Relaxed crystal structures

SrIn3 (P63/mmc), relaxed in r2SCAN:
{"group": "P6_3/mmc", "cell": {"a": 7.261, "c": 5.066}, "sites": [["Sr", "2c", "1/3", "2/3", 0.25], ["In", "6h", 0.8517, 0.7034, 0.25]]}

Sr3In (Fm-3m), relaxed in r2SCAN:
{"group": "Fm-3m", "cell": {"a": 8.618}, "sites": [["In", "4a", 0, 0, 0], ["Sr", "4b", 0.5, 0.5, 0.5], ["Sr", "8c", 0.25, 0.25, 0.25]]}

SrIn8 (I4/mmm), relaxed in r2SCAN:
{"group": "I4/mmm", "cell": {"a": 10.073, "c": 4.864}, "sites": [["Sr", "2a", 0, 0, 0], ["In", "8h", 0.3213, 0.3213, 0], ["In", "8i", 0.3446, 0, 0]]}

SrIn6 (P4/nbm), relaxed in r2SCAN:
{"group": "P4/nbm", "origin": 2, "cell": {"a": 6.746, "c": 8.717}, "sites": [["Sr", "2c", 0.75, 0.25, 0], ["In", "4g", 0.25, 0.25, 0.1631], ["In", "8m", 0.4302, 0.5698, 0.3534]]}

SrIn3 (Pm-3m), relaxed in r2SCAN:
{"group": "Pm-3m", "cell": {"a": 4.823}, "sites": [["Sr", "1a", 0, 0, 0], ["In", "3c", 0, 0.5, 0.5]]}

SrIn4 (I4/mmm), relaxed in PBEsol:
{"group": "I4/mmm", "cell": {"a": 4.86, "c": 12.045}, "sites": [["Sr", "2a", 0, 0, 0], ["In", "4d", 0, 0.5, 0.25], ["In", "4e", 0, 0, 0.3858]]}

SrIn (Pm-3m), relaxed in r2SCAN:
{"group": "Pm-3m", "cell": {"a": 4.058}, "sites": [["Sr", "1a", 0, 0, 0], ["In", "1b", 0.5, 0.5, 0.5]]}

SrCd (Pm-3m), no spin, relaxed in r2SCAN:
{"group": "Pm-3m", "cell": {"a": 4.04}, "sites": [["Sr", "1a", 0, 0, 0], ["Cd", "1b", 0.5, 0.5, 0.5]]}

Sr2In (Pnma), relaxed in r2SCAN:
{"group": "Pnma", "cell": {"a": 7.939, "b": 5.638, "c": 10.555}, "sites": [["Sr", "4c", 0.0293, 0.25, 0.6889], ["Sr", "4c", 0.1618, 0.25, 0.0693], ["In", "4c", 0.2342, 0.25, 0.3883]]}
